Relaxed structures from a DFT study of the coincidence interface of Cu(111) with O-terminated α-quartz SiO2(0001)

They can include metastable forms and reference structures, such as a clean host or a free molecule. Learned potentials proposed many of the starting structures, and made any amorphous part.

A slab (Cu52O36Si15), relaxed in r2SCAN with the first 9 atoms held:
103
Lattice="7.585 4.3792 0 -7.585 4.3792 0 0 0 30.024" pbc="T T F"
Si -5.123 5.255 22.859
Si -0.067 5.255 22.859
Si 4.99 5.255 22.859
O -5.662 3.833 23.498
O -0.606 3.833 23.498
O 4.451 3.833 23.498
O -2.528 2.023 24.025
O 2.528 2.023 24.025
O 0 6.403 24.025
Cu -3.08 1.903 6.333
Cu -0.553 1.898 6.337
Cu 1.985 1.9 6.34
Cu -6.87 4.09 6.315
Cu -4.336 4.093 6.332
Cu -1.811 4.087 6.328
Cu 0.721 4.08 6.341
Cu 3.241 4.083 6.332
Cu 5.773 4.09 6.334
Cu -3.072 6.278 6.337
Cu -0.542 6.28 6.328
Cu 1.979 6.275 6.328
Cu -5.607 3.359 8.342
Cu -1.828 1.177 8.382
Cu 0.711 1.169 8.353
Cu -3.069 3.367 8.382
Cu -0.551 3.355 8.373
Cu 1.988 3.355 8.403
Cu 4.507 3.36 8.368
Cu -1.797 5.547 8.36
Cu 0.72 5.534 8.378
Cu 3.238 5.54 8.359
Cu -4.327 5.557 8.382
Cu -0.544 7.742 8.369
Cu -0.562 0.466 10.413
Cu -4.348 2.62 10.376
Cu 0.709 2.612 10.419
Cu -5.609 4.817 10.375
Cu -3.037 4.84 10.447
Cu -0.566 4.802 10.438
Cu 4.473 4.794 10.43
Cu -1.819 7.004 10.4
Cu 0.733 6.99 10.408
Cu 3.258 2.641 10.495
Cu -1.795 2.653 10.484
Cu 2.003 4.823 10.483
Cu -4.33 4.09 12.335
Cu 1.97 1.829 12.433
Cu -3.093 1.854 12.367
Cu -6.912 4.069 12.394
Cu 0.681 4.087 12.39
Cu 5.755 4.097 12.387
Cu -0.547 6.265 12.393
Cu -3.082 6.293 12.547
Cu 1.96 6.298 12.545
Cu -0.572 1.878 12.579
Cu -1.832 4.076 12.671
Cu 3.194 4.071 12.694
Cu -5.538 4.567 14.327
O -0.338 2.079 14.544
Cu -3.636 2.955 14.485
Cu 1.252 2.976 14.506
O 2.316 6.512 14.52
O -2.684 6.607 14.471
Cu -1.062 7.45 14.536
O 2.748 3.98 14.739
O -2.224 4.058 14.746
O 0.369 8.373 15.204
Si 2.326 5.294 15.608
Si -2.695 5.392 15.554
Si -0.211 1.023 15.777
O -4.241 5.19 16.122
O 0.845 5.079 16.227
O 5.918 5.139 16.38
O -1.659 5.757 16.733
O 0.913 1.596 16.803
O 3.395 5.674 16.753
Si -0.219 5.408 17.431
Si -5.244 5.48 17.434
Si 4.809 5.444 17.528
O -5.439 4.117 18.237
O 0.267 6.692 18.241
O 2.936 2.305 18.269
O -2.37 2.404 18.284
O -0.385 4.102 18.329
O 4.73 4.166 18.47
Si 1.141 7.649 19.222
Si -1.434 3.289 19.278
Si 3.675 3.285 19.335
O 0.119 8.651 19.94
O 2.569 4.249 19.975
O -2.446 4.31 19.981
O 2.045 6.796 20.221
O -0.554 2.392 20.258
O -3.063 6.827 20.383
Si -0.037 1.075 21.064
Si -2.565 5.474 21.117
Si 2.49 5.473 21.062
O 1.438 1.347 21.649
O 3.969 5.715 21.642
O -1.084 5.738 21.666
O -1.143 0.665 22.143
O 1.387 5.092 22.148
O -3.662 5.031 22.186

A slab (Cu43O36Si15), relaxed in r2SCAN with the first 9 atoms held:
94
Lattice="7.585 4.3792 0 -7.585 4.3792 0 0 0 30.024" pbc="T T F"
Si -5.123 5.255 22.859
Si -0.067 5.255 22.859
Si 4.99 5.255 22.859
O -5.662 3.833 23.498
O -0.606 3.833 23.498
O 4.451 3.833 23.498
O -2.528 2.023 24.025
O 2.528 2.023 24.025
O 0 6.403 24.025
Cu 0.579 2.255 7.848
Cu -5.741 4.426 7.848
Cu 6.898 4.43 7.833
Cu -1.99 2.253 7.914
Cu 3.133 2.257 7.919
Cu -3.224 4.438 7.924
Cu -0.697 4.419 7.94
Cu 1.848 4.431 7.946
Cu 4.367 4.445 7.915
Cu -1.932 6.608 7.932
Cu 3.082 6.618 7.947
Cu 0.572 6.577 7.95
Cu -0.712 1.536 9.851
Cu 1.856 1.518 9.865
Cu 5.656 3.728 9.903
Cu 0.577 8.06 9.862
Cu -4.499 3.726 9.952
Cu -1.98 3.721 9.995
Cu 0.589 3.704 9.954
Cu 3.113 3.722 9.994
Cu -0.704 5.84 10.027
Cu -3.188 5.885 9.996
Cu 4.326 5.883 9.988
Cu 1.855 5.871 10.068
Cu 0.514 0.778 11.782
Cu -0.654 3.005 11.939
Cu 4.445 3.015 11.926
Cu -0.695 7.352 11.919
Cu 1.814 2.909 11.961
Cu -3.265 2.951 11.965
Cu -4.456 5.216 12.032
Cu 5.625 5.23 11.993
Cu 1.855 7.417 12.002
Cu 0.571 5.201 12.117
Cu 3.106 5.137 12.365
Cu -1.931 5.158 12.378
Cu 1.561 0.931 13.853
Cu -1.91 2.504 13.907
Cu 3.202 2.691 13.928
Cu 5.743 3.769 13.951
Cu 0.518 6.991 13.956
Cu 0.73 3.568 14.137
Cu -4.174 3.632 14.233
O -2.517 4.594 14.331
O 2.448 4.54 14.363
O -0.076 0.085 14.665
O 2.1 6.992 15.123
O -0.52 2.608 15.247
O -2.905 7.079 15.177
Si 2.539 5.526 15.679
Si -2.484 5.592 15.657
Si -0.07 1.181 15.886
O -0.971 5.64 16.226
O 4.059 5.617 16.243
O 1.501 1.304 16.317
O -3.573 5.012 16.72
O 1.495 4.975 16.785
O -1.058 0.675 17.03
Si -4.994 5.268 17.486
Si 0.037 5.266 17.464
Si 5.011 5.323 17.551
O -5.517 3.925 18.178
O -0.514 3.944 18.182
O 4.497 3.994 18.258
O 0.149 6.526 18.446
O 2.698 2.112 18.506
O -2.527 2.24 18.49
Si -1.506 3.24 19.277
Si 3.558 3.217 19.331
Si 1.074 7.587 19.265
O -2.443 4.355 19.946
O 0.102 8.674 19.937
O 2.539 4.268 19.984
O -0.564 2.431 20.289
O 2.005 6.822 20.316
O -3.059 6.876 20.38
Si -0.042 1.095 21.062
Si -2.565 5.507 21.096
Si 2.481 5.475 21.086
O 1.429 1.355 21.663
O -1.084 5.744 21.669
O 3.965 5.714 21.653
O -1.142 0.672 22.149
O -3.665 5.053 22.167
O 1.396 5.066 22.186

A slab (Cu44O36Si15), relaxed in r2SCAN with the first 9 atoms held:
95
Lattice="7.585 4.3792 0 -7.585 4.3792 0 0 0 30.024" pbc="T T F"
Si -5.123 5.255 22.859
Si -0.067 5.255 22.859
Si 4.99 5.255 22.859
O -5.662 3.833 23.498
O -0.606 3.833 23.498
O 4.451 3.833 23.498
O -2.528 2.023 24.025
O 2.528 2.023 24.025
O 0 6.403 24.025
Cu 6.973 4.468 7.646
Cu -1.876 2.298 7.685
Cu 0.677 2.277 7.668
Cu 3.214 2.253 7.68
Cu -5.656 4.448 7.658
Cu 1.926 4.452 7.664
Cu 4.463 4.47 7.66
Cu 0.628 6.629 7.683
Cu 3.178 6.659 7.669
Cu -3.128 4.464 7.761
Cu -0.607 4.46 7.763
Cu -1.863 6.643 7.767
Cu 1.956 1.523 9.674
Cu -0.624 1.574 9.677
Cu 3.209 3.696 9.672
Cu 5.725 3.768 9.742
Cu 1.885 5.928 9.688
Cu 4.449 5.936 9.681
Cu 0.641 8.088 9.659
Cu -4.406 3.733 9.773
Cu 0.693 3.734 9.758
Cu -1.881 3.753 9.835
Cu -0.629 5.881 9.833
Cu -3.104 5.903 9.854
Cu 0.616 0.791 11.587
Cu 3.114 5.161 11.591
Cu -3.166 2.936 11.806
Cu 1.93 2.937 11.77
Cu -0.549 3.03 11.767
Cu 4.5 3.055 11.786
Cu -0.61 7.361 11.752
Cu 1.929 7.41 11.789
Cu -4.376 5.215 11.892
Cu 0.652 5.218 11.916
Cu 5.727 5.246 11.858
Cu -1.853 5.184 12.335
Cu 1.583 0.934 13.69
Cu 4.091 5.36 13.681
Cu -1.784 2.691 13.798
Cu 3.249 2.686 13.806
Cu 0.644 6.982 13.791
Cu 0.793 3.571 13.878
Cu 5.886 3.631 13.853
Cu -4.22 3.542 14.031
O -2.534 4.558 14.291
O 2.504 4.47 14.549
O -0.01 0.106 14.555
O -0.401 2.652 15.137
O -2.866 7.034 15.073
O 2.073 6.968 15.113
Si -2.492 5.552 15.617
Si -0.032 1.205 15.782
Si 2.481 5.544 15.793
O -0.999 5.611 16.233
O 1.509 1.307 16.291
O 4.015 5.684 16.315
O -3.585 5.005 16.687
O -1.073 0.715 16.894
O 1.463 5.03 16.912
Si -5.002 5.265 17.459
Si -0.028 5.296 17.509
Si 5.042 5.319 17.544
O -5.538 3.924 18.159
O -0.546 3.964 18.225
O 4.55 3.962 18.224
O 2.716 2.107 18.485
O -2.476 2.183 18.548
O 0.057 6.577 18.472
Si -1.511 3.239 19.32
Si 3.582 3.214 19.301
Si 1.048 7.608 19.258
O -7.48 4.343 19.927
O 2.577 4.284 19.95
O -2.481 4.339 19.967
O 1.98 6.821 20.298
O -0.552 2.479 20.353
O -3.059 6.875 20.375
Si -0.04 1.117 21.077
Si -2.571 5.509 21.1
Si 2.48 5.477 21.066
O 1.435 1.362 21.67
O -1.089 5.741 21.67
O 3.956 5.721 21.66
O -1.142 0.668 22.152
O -3.661 5.062 22.183
O 1.388 5.059 22.161

A slab (Cu45O36Si15), relaxed in r2SCAN with the first 9 atoms held:
96
Lattice="7.585 4.3792 0 -7.585 4.3792 0 0 0 30.024" pbc="T T F"
Si -5.123 5.255 22.859
Si -0.067 5.255 22.859
Si 4.99 5.255 22.859
O -5.662 3.833 23.498
O -0.606 3.833 23.498
O 4.451 3.833 23.498
O -2.528 2.023 24.025
O 2.528 2.023 24.025
O 0 6.403 24.025
Cu -0.535 0.635 7.53
Cu -4.324 2.825 7.539
Cu -1.801 2.826 7.528
Cu 0.733 2.825 7.539
Cu 3.256 2.826 7.528
Cu -5.583 5.014 7.536
Cu -3.063 5.015 7.53
Cu -0.527 5.014 7.536
Cu 1.993 5.015 7.53
Cu 4.53 5.014 7.536
Cu -1.796 7.205 7.539
Cu 0.728 7.206 7.528
Cu -3.052 2.091 9.551
Cu -0.556 2.1 9.581
Cu 2.004 2.091 9.551
Cu -6.852 4.29 9.572
Cu -4.318 4.282 9.599
Cu -1.796 4.29 9.572
Cu 0.739 4.282 9.599
Cu 3.261 4.29 9.572
Cu 5.796 4.282 9.599
Cu -3.084 6.479 9.581
Cu -0.524 6.47 9.551
Cu 1.973 6.479 9.581
Cu 0.698 1.421 11.559
Cu -3.016 3.523 11.62
Cu 2.04 3.523 11.62
Cu -1.831 5.8 11.559
Cu 3.226 5.8 11.559
Cu -0.488 7.902 11.62
Cu -1.81 1.311 11.71
Cu -5.585 3.564 11.655
Cu -0.529 3.564 11.655
Cu 4.528 3.564 11.655
Cu -4.338 5.69 11.71
Cu 0.718 5.69 11.71
Cu -5.904 5.214 13.602
Cu -0.847 5.214 13.602
Cu 4.21 5.214 13.602
Cu -1.753 2.723 13.682
Cu 3.304 2.723 13.682
Cu 0.775 7.102 13.682
Cu -4.168 3.384 13.759
Cu 0.888 3.384 13.759
Cu -1.64 7.763 13.759
O 0.017 0.066 14.486
O -2.511 4.445 14.486
O 2.545 4.445 14.486
O -0.372 2.591 15.042
O -2.9 6.97 15.042
O 2.157 6.97 15.042
Si -0.02 1.153 15.716
Si -2.548 5.532 15.716
Si 2.508 5.532 15.716
O 1.499 1.273 16.279
O -1.029 5.652 16.279
O 4.027 5.652 16.279
O -1.075 0.669 16.824
O -3.603 5.049 16.824
O 1.453 5.049 16.824
Si -5.06 5.29 17.502
Si -0.004 5.29 17.502
Si 5.053 5.29 17.502
O -5.571 3.944 18.202
O -0.514 3.944 18.202
O 4.543 3.944 18.202
O -2.437 2.157 18.505
O 2.619 2.157 18.505
O 0.091 6.536 18.505
Si -1.492 3.222 19.291
Si 3.565 3.222 19.291
Si 1.037 7.601 19.291
O -2.462 4.318 19.95
O 2.594 4.318 19.95
O 0.066 8.697 19.95
O -0.545 2.469 20.341
O -3.073 6.848 20.341
O 1.983 6.848 20.341
Si -0.044 1.112 21.08
Si -2.573 5.492 21.08
Si 2.484 5.492 21.08
O 1.433 1.354 21.668
O -1.095 5.733 21.668
O 3.962 5.733 21.668
O -1.138 0.676 22.168
O -3.666 5.055 22.168
O 1.391 5.055 22.168

A slab (Cu46O36Si15), relaxed in r2SCAN with the first 9 atoms held:
97
Lattice="7.585 4.3792 0 -7.585 4.3792 0 0 0 30.024" pbc="T T F"
Si -5.123 5.255 22.859
Si -0.067 5.255 22.859
Si 4.99 5.255 22.859
O -5.662 3.833 23.498
O -0.606 3.833 23.498
O 4.451 3.833 23.498
O -2.528 2.023 24.025
O 2.528 2.023 24.025
O 0 6.403 24.025
Cu -0.774 0.677 7.321
Cu -2.043 2.86 7.327
Cu 3.016 2.867 7.341
Cu -3.308 5.05 7.338
Cu -5.827 5.061 7.349
Cu -0.768 5.05 7.347
Cu 4.283 5.055 7.323
Cu -2.036 7.24 7.33
Cu 0.487 7.246 7.342
Cu -4.575 2.868 7.352
Cu 0.495 2.872 7.356
Cu 1.747 5.059 7.353
Cu -3.307 2.133 9.345
Cu -0.78 2.132 9.376
Cu 1.768 2.137 9.372
Cu -7.098 4.333 9.384
Cu -4.568 4.328 9.406
Cu -2.038 4.309 9.374
Cu 0.499 4.325 9.425
Cu 3.02 4.339 9.382
Cu 5.552 4.32 9.364
Cu -3.308 6.505 9.377
Cu -0.765 6.506 9.356
Cu 1.724 6.516 9.409
Cu -2.103 1.419 11.408
Cu 0.496 1.449 11.412
Cu -3.272 3.596 11.438
Cu 1.805 3.582 11.448
Cu 4.277 3.589 11.403
Cu -2.039 5.787 11.368
Cu 2.99 5.833 11.409
Cu -0.746 7.911 11.414
Cu -5.844 3.595 11.458
Cu -0.769 3.577 11.453
Cu -4.547 5.752 11.508
Cu 0.492 5.738 11.565
Cu -0.964 0.651 13.291
Cu -4.463 3.064 13.447
Cu -5.916 5.139 13.425
Cu -0.979 5.079 13.422
Cu 4.131 5.087 13.425
Cu -2.038 7.262 13.396
Cu 3.037 2.743 13.55
Cu 0.634 3.156 13.493
Cu -2.028 2.75 13.644
Cu 0.457 7.132 13.634
O -2.58 4.426 14.401
O 2.528 4.44 14.377
O 0.282 0.188 14.684
O -3.13 6.888 14.908
O 1.96 6.895 14.869
O -0.505 2.651 14.985
Si -2.722 5.487 15.638
Si 2.361 5.501 15.613
Si -0.072 1.326 15.833
O -1.28 5.706 16.338
O 3.796 5.711 16.337
O 1.292 1.602 16.62
O 1.228 5.008 16.638
O -1.264 0.748 16.733
O -3.846 4.994 16.668
Si -0.159 5.269 17.441
Si 4.891 5.325 17.481
Si -5.161 5.301 17.568
O -5.688 3.9 18.14
O -0.619 3.894 18.132
O 4.465 3.937 18.165
O -2.555 2.149 18.536
O 0.039 6.46 18.5
O 2.741 2.003 18.697
Si -1.552 3.196 19.276
Si 3.608 3.203 19.342
Si 0.981 7.54 19.269
O -2.468 4.33 19.956
O 2.6 4.272 19.99
O 0.04 8.641 19.966
O -0.571 2.425 20.288
O 1.968 6.805 20.298
O -2.958 6.922 20.387
Si -0.055 1.088 21.062
Si -2.554 5.511 21.081
Si 2.483 5.479 21.081
O 1.416 1.338 21.667
O -1.073 5.719 21.662
O 3.958 5.742 21.672
O -1.141 0.679 22.17
O -3.668 5.087 22.155
O 1.4 5.061 22.188

A slab (Cu46O36Si15), relaxed in r2SCAN with the first 9 atoms held:
97
Lattice="7.585 4.3792 0 -7.585 4.3792 0 0 0 30.024" pbc="T T F"
Si -5.123 5.255 22.859
Si -0.067 5.255 22.859
Si 4.99 5.255 22.859
O -5.662 3.833 23.498
O -0.606 3.833 23.498
O 4.451 3.833 23.498
O -2.528 2.023 24.025
O 2.528 2.023 24.025
O 0 6.403 24.025
Cu -0.86 0.595 7.262
Cu -4.657 2.784 7.286
Cu -2.127 2.776 7.274
Cu 0.416 2.79 7.32
Cu 2.937 2.785 7.316
Cu -5.906 4.986 7.295
Cu -3.382 4.969 7.278
Cu -0.84 4.959 7.306
Cu 1.666 4.968 7.33
Cu 4.193 4.968 7.288
Cu -2.114 7.154 7.274
Cu 0.409 7.159 7.272
Cu -3.397 2.05 9.29
Cu -0.871 2.052 9.316
Cu 1.687 2.066 9.345
Cu -7.179 4.241 9.296
Cu -2.113 4.229 9.322
Cu 5.464 4.235 9.315
Cu -4.642 4.251 9.335
Cu -3.374 6.421 9.323
Cu -0.84 6.423 9.296
Cu 1.647 6.442 9.347
Cu 0.428 4.233 9.42
Cu 2.926 4.249 9.376
Cu 0.396 1.334 11.3
Cu -2.186 1.351 11.349
Cu -2.106 5.705 11.327
Cu -0.817 7.84 11.348
Cu -5.914 3.535 11.389
Cu -3.343 3.523 11.372
Cu -0.841 3.482 11.418
Cu 4.194 3.507 11.362
Cu -4.622 5.681 11.427
Cu 2.9 5.75 11.362
Cu 0.426 5.679 11.483
Cu 1.678 3.464 11.558
Cu -1.024 0.614 13.219
Cu -6.005 5.161 13.334
Cu -2.037 7.196 13.344
Cu -4.53 3.028 13.363
Cu -0.95 5.01 13.357
Cu 4.085 5.032 13.354
Cu 3.096 2.637 13.477
Cu -2.098 2.724 13.593
Cu 0.449 7.076 13.568
Cu 0.888 3.501 14.266
O -2.5 4.417 14.404
O 2.513 4.442 14.437
O 0.23 0.137 14.6
O -0.563 2.561 14.941
O -3.129 6.875 14.885
O 1.964 6.925 14.856
Si -2.707 5.483 15.623
Si 2.37 5.573 15.645
Si -0.104 1.232 15.783
O 3.806 5.746 16.35
O -1.294 5.731 16.374
O 1.267 1.538 16.554
O -3.851 4.983 16.634
O 1.221 5.05 16.642
O 6.304 5.046 16.704
Si -5.169 5.286 17.528
Si -0.17 5.295 17.464
Si 4.9 5.308 17.481
O -5.682 3.891 18.128
O -0.597 3.903 18.137
O 4.44 3.932 18.157
O -2.503 2.13 18.525
O 0.035 6.475 18.525
O 2.701 2.018 18.637
Si -1.531 3.196 19.278
Si 3.578 3.19 19.326
Si 0.993 7.552 19.278
O -2.467 4.318 19.947
O 2.584 4.265 19.985
O 0.056 8.661 19.962
O -0.553 2.442 20.3
O 1.983 6.809 20.296
O -2.988 6.891 20.359
Si -0.048 1.099 21.07
Si -2.559 5.498 21.076
Si 2.484 5.474 21.078
O 1.425 1.348 21.667
O -1.079 5.718 21.659
O 3.961 5.73 21.662
O -1.14 0.682 22.166
O -3.67 5.076 22.152
O 1.398 5.064 22.182

A slab (Cu47O36Si15), relaxed in r2SCAN with the first 9 atoms held:
98
Lattice="7.585 4.3792 0 -7.585 4.3792 0 0 0 30.024" pbc="T T F"
Si -5.123 5.255 22.859
Si -0.067 5.255 22.859
Si 4.99 5.255 22.859
O -5.662 3.833 23.498
O -0.606 3.833 23.498
O 4.451 3.833 23.498
O -2.528 2.023 24.025
O 2.528 2.023 24.025
O 0 6.403 24.025
Cu -2.213 2.713 7.172
Cu 0.319 2.723 7.206
Cu 2.848 2.712 7.18
Cu -6.001 4.91 7.18
Cu -3.476 4.902 7.178
Cu -0.937 4.905 7.204
Cu 1.579 4.904 7.205
Cu 4.114 4.9 7.179
Cu 6.637 4.908 7.182
Cu -2.203 7.093 7.189
Cu 0.318 7.096 7.191
Cu 2.841 7.093 7.189
Cu -0.962 1.992 9.227
Cu 1.59 1.991 9.208
Cu -4.743 4.181 9.223
Cu -2.211 4.166 9.223
Cu 2.851 4.167 9.228
Cu 5.385 4.171 9.232
Cu -3.469 6.357 9.222
Cu -0.931 6.364 9.22
Cu 1.565 6.364 9.243
Cu 4.111 6.36 9.191
Cu 0.318 8.567 9.229
Cu 0.324 4.184 9.277
Cu 0.316 1.299 11.247
Cu -2.186 5.637 11.239
Cu 2.84 5.643 11.227
Cu -3.461 3.416 11.262
Cu -0.948 3.446 11.314
Cu 4.115 3.434 11.273
Cu 1.623 3.457 11.313
Cu -4.769 5.664 11.287
Cu 5.335 5.656 11.288
Cu -0.907 7.785 11.288
Cu 1.57 7.825 11.279
Cu 0.352 5.622 11.409
Cu -4.704 2.727 13.239
Cu -3.593 4.897 13.173
Cu 6.512 4.926 13.18
Cu 0.438 2.871 13.288
Cu -0.968 4.947 13.306
Cu 4.045 4.93 13.278
Cu -6.029 4.958 13.29
Cu -2.155 7.13 13.267
Cu 0.343 7.009 13.536
Cu 2.882 2.643 13.569
Cu -2.202 2.655 13.627
O 2.537 4.348 14.357
O -7.42 4.416 14.579
O -2.382 4.406 14.607
O 1.858 6.769 14.802
O -0.577 2.486 14.873
O -3.12 6.865 14.906
Si 2.337 5.416 15.579
Si -0.119 1.183 15.741
Si -2.65 5.564 15.764
O 3.76 5.699 16.309
O 1.276 1.457 16.483
O -1.244 5.843 16.48
O 1.221 4.925 16.627
O -3.803 5.046 16.746
O 6.289 5.047 16.699
Si 4.862 5.29 17.443
Si -0.114 5.248 17.493
Si -5.194 5.303 17.543
O -0.637 3.866 18.119
O 4.416 3.908 18.129
O -5.672 3.902 18.156
O -2.554 2.109 18.502
O 2.592 2.071 18.637
O 0.159 6.379 18.591
Si -1.564 3.157 19.26
Si 3.547 3.194 19.31
Si 1.033 7.539 19.308
O -2.475 4.284 19.958
O 2.595 4.297 19.985
O 0.048 8.617 19.979
O -0.58 2.394 20.273
O -3.019 6.855 20.32
O 2.038 6.862 20.355
Si -0.055 1.074 21.065
Si -2.566 5.482 21.065
Si 2.495 5.491 21.091
O 1.417 1.339 21.666
O -1.091 5.714 21.661
O 3.974 5.735 21.669
O -1.136 0.67 22.178
O -3.671 5.075 22.154
O 1.397 5.069 22.18

A slab (Cu47O36Si15), relaxed in r2SCAN with the first 9 atoms held:
98
Lattice="7.585 4.3792 0 -7.585 4.3792 0 0 0 30.024" pbc="T T F"
Si -5.123 5.255 22.859
Si -0.067 5.255 22.859
Si 4.99 5.255 22.859
O -5.662 3.833 23.498
O -0.606 3.833 23.498
O 4.451 3.833 23.498
O -2.528 2.023 24.025
O 2.528 2.023 24.025
O 0 6.403 24.025
Cu -2.212 2.681 7.192
Cu 0.328 2.679 7.165
Cu 2.85 2.683 7.166
Cu -5.987 4.864 7.206
Cu -3.483 4.866 7.229
Cu -0.953 4.862 7.182
Cu 1.576 4.878 7.169
Cu 4.113 4.887 7.173
Cu 6.643 4.869 7.157
Cu -2.219 7.06 7.171
Cu 0.311 7.056 7.166
Cu 2.846 7.073 7.221
Cu -0.929 1.943 9.2
Cu 1.604 1.954 9.196
Cu 0.32 4.133 9.217
Cu 2.848 4.15 9.193
Cu 5.378 4.153 9.2
Cu -3.492 6.341 9.235
Cu -0.958 6.319 9.179
Cu 1.557 6.339 9.221
Cu 4.116 6.348 9.225
Cu 0.321 8.509 9.212
Cu -4.727 4.141 9.328
Cu -2.221 4.126 9.258
Cu 0.361 1.225 11.217
Cu -2.235 5.603 11.228
Cu 2.834 5.626 11.201
Cu -0.925 7.76 11.234
Cu -0.948 3.404 11.264
Cu 1.629 3.382 11.257
Cu 4.108 3.437 11.266
Cu 0.272 5.625 11.269
Cu 5.36 5.638 11.256
Cu 1.587 7.769 11.34
Cu -4.7 5.606 11.387
Cu -3.484 3.39 11.469
Cu 1.473 4.922 13.142
Cu 6.558 4.857 13.137
Cu 0.424 2.736 13.246
Cu 4.088 5.041 13.249
Cu -2.158 7.107 13.213
Cu -5.985 4.928 13.285
Cu -1.008 4.92 13.256
Cu -2.044 2.626 13.473
Cu 2.906 2.629 13.51
Cu 0.35 7.03 13.588
Cu -4.228 3.449 14.302
O -2.581 4.348 14.426
O 2.725 4.434 14.535
O -7.408 4.424 14.599
O -3.145 6.821 14.812
O -0.563 2.52 14.898
O 1.915 6.834 14.882
Si -2.698 5.498 15.625
Si -0.115 1.205 15.743
Si 2.406 5.519 15.729
O -1.253 5.699 16.307
O 1.279 1.478 16.493
O 3.789 5.846 16.478
O -3.827 4.993 16.655
O 1.244 4.978 16.685
O 6.302 5.065 16.713
Si -5.183 5.286 17.519
Si -0.161 5.27 17.451
Si 4.922 5.31 17.529
O -5.671 3.886 18.127
O -0.64 3.904 18.137
O 4.443 3.906 18.137
O 0.026 6.48 18.486
O 2.665 2.035 18.614
O -2.468 2.077 18.624
Si -1.516 3.193 19.317
Si 3.569 3.184 19.314
Si 0.982 7.548 19.264
O 0.05 8.665 19.944
O -2.467 4.302 19.98
O 2.593 4.27 19.975
O -0.5 2.47 20.322
O 1.962 6.798 20.286
O -3.005 6.87 20.343
Si -0.04 1.097 21.067
Si -2.559 5.498 21.089
Si 2.481 5.473 21.076
O 1.437 1.329 21.656
O -1.077 5.734 21.661
O 3.954 5.735 21.667
O -1.144 0.685 22.151
O -3.661 5.081 22.172
O 1.394 5.056 22.175

A slab (Cu48O36Si15), relaxed in r2SCAN with the first 9 atoms held:
99
Lattice="7.585 4.3792 0 -7.585 4.3792 0 0 0 30.024" pbc="T T F"
Si -5.123 5.255 22.859
Si -0.067 5.255 22.859
Si 4.99 5.255 22.859
O -5.662 3.833 23.498
O -0.606 3.833 23.498
O 4.451 3.833 23.498
O -2.528 2.023 24.025
O 2.528 2.023 24.025
O 0 6.403 24.025
Cu -2.319 2.64 7.084
Cu 0.21 2.642 7.102
Cu 2.738 2.64 7.084
Cu -6.108 4.831 7.093
Cu -3.585 4.83 7.098
Cu -1.051 4.831 7.093
Cu 1.471 4.83 7.098
Cu 4.006 4.831 7.093
Cu 6.528 4.83 7.098
Cu -2.318 7.022 7.102
Cu 0.21 7.019 7.084
Cu 2.738 7.022 7.102
Cu -1.064 1.912 9.135
Cu 1.483 1.911 9.115
Cu -4.847 4.104 9.146
Cu -2.316 4.096 9.132
Cu 0.21 4.104 9.146
Cu 2.74 4.096 9.132
Cu 5.266 4.104 9.146
Cu -3.593 6.291 9.135
Cu -1.046 6.29 9.115
Cu 1.464 6.291 9.135
Cu 4.011 6.29 9.115
Cu 0.212 8.475 9.132
Cu 0.22 1.192 11.141
Cu -2.309 5.571 11.141
Cu 2.748 5.571 11.141
Cu -3.558 3.351 11.187
Cu -1.06 3.365 11.208
Cu 1.499 3.351 11.187
Cu 3.997 3.365 11.208
Cu -4.862 5.585 11.226
Cu 0.195 5.585 11.226
Cu 5.252 5.585 11.226
Cu -1.029 7.73 11.187
Cu 1.469 7.744 11.208
Cu -3.642 4.837 13.111
Cu 1.415 4.837 13.111
Cu 6.472 4.837 13.111
Cu 0.296 2.675 13.175
Cu -6.087 4.865 13.213
Cu -1.03 4.865 13.213
Cu 4.026 4.865 13.213
Cu -2.232 7.054 13.175
Cu 2.825 7.054 13.175
Cu -2.25 2.571 13.606
Cu 2.807 2.571 13.606
Cu 0.279 6.95 13.606
O -7.477 4.333 14.547
O -2.42 4.333 14.547
O 2.637 4.333 14.547
O -0.597 2.405 14.857
O -3.126 6.784 14.857
O 1.931 6.784 14.857
Si -0.101 1.114 15.714
Si -2.629 5.493 15.714
Si 2.427 5.493 15.714
O 1.338 1.387 16.382
O -1.19 5.767 16.382
O 3.866 5.767 16.382
O -3.745 5.005 16.756
O 1.312 5.005 16.756
O 6.369 5.005 16.756
Si -5.162 5.281 17.503
Si -0.106 5.281 17.503
Si 4.951 5.281 17.503
O -5.666 3.901 18.146
O -0.609 3.901 18.146
O 4.447 3.901 18.146
O -2.462 2.082 18.572
O 2.594 2.082 18.572
O 0.066 6.461 18.572
Si -1.519 3.186 19.297
Si 3.538 3.186 19.297
Si 1.01 7.565 19.297
O -2.471 4.292 19.966
O 2.585 4.292 19.966
O 0.057 8.672 19.966
O -0.526 2.464 20.328
O -3.054 6.843 20.328
O 2.003 6.843 20.328
Si -0.042 1.106 21.078
Si -2.57 5.485 21.078
Si 2.486 5.485 21.078
O 1.435 1.348 21.666
O -1.093 5.727 21.666
O 3.963 5.727 21.666
O -1.136 0.685 22.171
O -3.664 5.064 22.171
O 1.392 5.064 22.171
